Relaxed surfaces of CuLiTe2K2 (P-4m2)

Miller indices refer to the conventional cell with roughly a = 4.6 Å, c = 7.7 Å. A slab's termination, or an adsorbate's site, needn't be the most stable one. Unless it was free, the lattice is the bulk crystal's, which may come from another functional.

A (001) slab (2 Cu, 4 K, 2 Li and 4 Te atoms), relaxed in r2SCAN+rVV10:
12
Lattice="4.5762 0 0 0 4.5762 0 0 0 28.0179" pbc="T T F"
K 0 2.288 7.565
Te 2.288 0 8.634
Cu 0 0 10.143
Li 2.288 2.288 10.147
Te 0 2.288 11.649
K 2.288 0 12.744
K 0 2.288 15.274
Te 2.288 0 16.369
Cu 0 0 17.875
Li 2.288 2.288 17.871
Te 0 2.288 19.384
K 2.288 0 20.453

A (111) slab (5 Cu, 10 K, 5 Li and 10 Te atoms), relaxed in r2SCAN+rVV10:
30
Lattice="6.4717 0 0 3.2358 8.121 0 0 0 29.2254" pbc="T T F"
Te 1.78 0.568 7.599
K 4.952 1.533 7.564
Li 3.503 6.798 8.595
K 1.584 3.812 8.912
Cu 6.13 6.841 8.971
Te 4.809 4.642 9.431
Te 8.129 7.424 10.504
K 1.59 0.46 11.116
Cu 3.245 5.477 11.529
Li 6.421 5.489 11.509
K 4.831 2.514 12.089
Te 1.596 3.554 12.528
Te 4.845 6.246 13.638
K 8.08 7.162 14.02
Li 3.239 4.253 14.613
Cu 6.438 4.253 14.613
K 1.608 1.344 15.206
Te 4.845 2.26 15.587
Te 8.067 4.952 16.697
K 4.831 5.992 17.136
Cu 3.245 3.029 17.696
Li 6.421 3.016 17.717
K 8.062 8.046 18.109
Te 1.658 1.082 18.722
Te 4.809 3.864 19.795
Cu 6.13 1.665 20.255
K 8.056 4.694 20.314
Li 3.503 1.708 20.63
Te 8.251 7.938 21.627
K 4.952 6.973 21.661

A (113) slab (6 Cu, 12 K, 6 Li and 12 Te atoms), relaxed in r2SCAN+rVV10:
36
Lattice="6.4717 0 0 3.2358 12.2358 0 0 0 27.4135" pbc="T T F"
K 1.552 1.637 7.615
Te 4.792 2.206 8.395
Li 3.503 4.479 8.734
Te 5.025 6.632 8.776
Cu 6.123 4.33 9.091
K 8.199 7.3 9.468
K 8.062 11.281 9.604
Te 4.833 11.975 10.5
Cu 3.25 1.874 10.646
Li 6.413 1.908 10.637
Te 1.651 4.093 10.731
K 4.883 8.746 11.586
K 4.825 4.832 11.812
Te 8.106 9.42 12.498
Cu 3.252 11.597 12.686
Li 6.456 11.596 12.697
Te 4.846 1.56 12.835
K 1.607 2.215 13.682
K 8.079 6.253 13.732
Te 4.846 6.909 14.579
Li 3.221 9.108 14.716
Cu 6.487 9.107 14.728
Te 4.87 11.284 14.915
K 4.825 3.636 15.601
K 8.118 11.958 15.828
Te 1.651 4.375 16.682
Cu 3.25 6.594 16.768
Li 6.413 6.56 16.776
Te 8.069 8.729 16.913
K 4.826 9.423 17.81
K 1.727 1.168 17.945
Cu 6.123 4.138 18.323
Te 5.025 1.836 18.637
Li 3.503 3.989 18.679
Te 4.792 6.262 19.019
K 8.024 6.831 19.799

A (001) slab (3 Cu, 6 K, 3 Li and 6 Te atoms), relaxed in r2SCAN+rVV10 with the first 6 atoms held:
18
Lattice="4.5762 0 0 0 4.5762 0 0 0 35.4664" pbc="T T F"
K 0 2.288 15.228
Te 2.288 0 16.26
Cu 0 0 17.733
Li 2.288 2.288 17.733
Te 0 2.288 19.206
K 2.288 0 20.238
K 0 2.288 7.492
Te 2.288 0 8.562
Cu 0 0 10.072
Li 2.288 2.288 10.075
Te 0 2.288 11.58
K 2.288 0 12.666
K 0 2.288 22.8
Te 2.288 0 23.887
Cu 0 0 25.394
Li 2.288 2.288 25.391
Te 0 2.288 26.904
K 2.288 0 27.974
